Relaxed crystal structures

HoRh3B2 (P6/mmm), relaxed in r2SCAN:
{"group": "P6/mmm", "cell": {"a": 5.377, "c": 3.109}, "sites": [["Ho", "1a", 0, 0, 0], ["Rh", "3g", 0.5, 0, 0.5], ["B", "2c", "1/3", "2/3", 0]]}

PaIr3B2 (P6/mmm), relaxed in r2SCAN:
{"group": "P6/mmm", "cell": {"a": 5.422, "c": 3.195}, "sites": [["Pa", "1a", 0, 0, 0], ["Ir", "3g", 0.5, 0, 0.5], ["B", "2c", "1/3", "2/3", 0]]}

PaIr3B2 (P6/mmm), relaxed in PBEsol:
{"group": "P6/mmm", "cell": {"a": 5.389, "c": 3.168}, "sites": [["Pa", "1a", 0, 0, 0], ["Ir", "3g", 0.5, 0, 0.5], ["B", "2c", "1/3", "2/3", 0]]}

PaPt3B2 (Cmmm), relaxed in r2SCAN:
{"group": "Cmmm", "cell": {"a": 5.768, "b": 9.279, "c": 3.218}, "sites": [["Pa", "2a", 0, 0, 0], ["Pt", "2c", 0.5, 0, 0.5], ["Pt", "4f", 0.25, 0.25, 0.5], ["B", "4i", 0, 0.3267, 0]]}

ThPt3B2 (Cmmm), no spin, relaxed in r2SCAN:
{"group": "Cmmm", "cell": {"a": 5.717, "b": 9.42, "c": 3.279}, "sites": [["Th", "2a", 0, 0, 0], ["Pt", "2c", 0.5, 0, 0.5], ["Pt", "4f", 0.25, 0.25, 0.5], ["B", "4i", 0, 0.3304, 0]]}

PaIr3B2 (P6/mmm), relaxed in r2SCAN:
{"group": "P6/mmm", "cell": {"a": 5.863, "c": 2.862}, "sites": [["Pa", "1b", 0, 0, 0.5], ["Ir", "3g", 0.5, 0, 0.5], ["B", "2c", "1/3", "2/3", 0]]}

PaIr3B2 (P4/mmm), relaxed in r2SCAN:
{"group": "P4/mmm", "cell": {"a": 3.926, "c": 5.892}, "sites": [["Pa", "1a", 0, 0, 0], ["Ir", "1c", 0.5, 0.5, 0], ["Ir", "2e", 0, 0.5, 0.5], ["B", "2h", 0.5, 0.5, 0.3508]]}

PaIr3B2 (P2/m), no spin, relaxed in r2SCAN:
{"group": "P2/m", "cell": {"a": 4.044, "b": 4.003, "c": 5.786, "beta": 111.08}, "sites": [["Pa", "1a", 0, 0, 0], ["Ir", "1e", 0.5, 0.5, 0], ["Ir", "1f", 0, 0.5, 0.5], ["Ir", "1g", 0.5, 0, 0.5], ["B", "2n", 0.4068, 0.5, 0.3352]]}
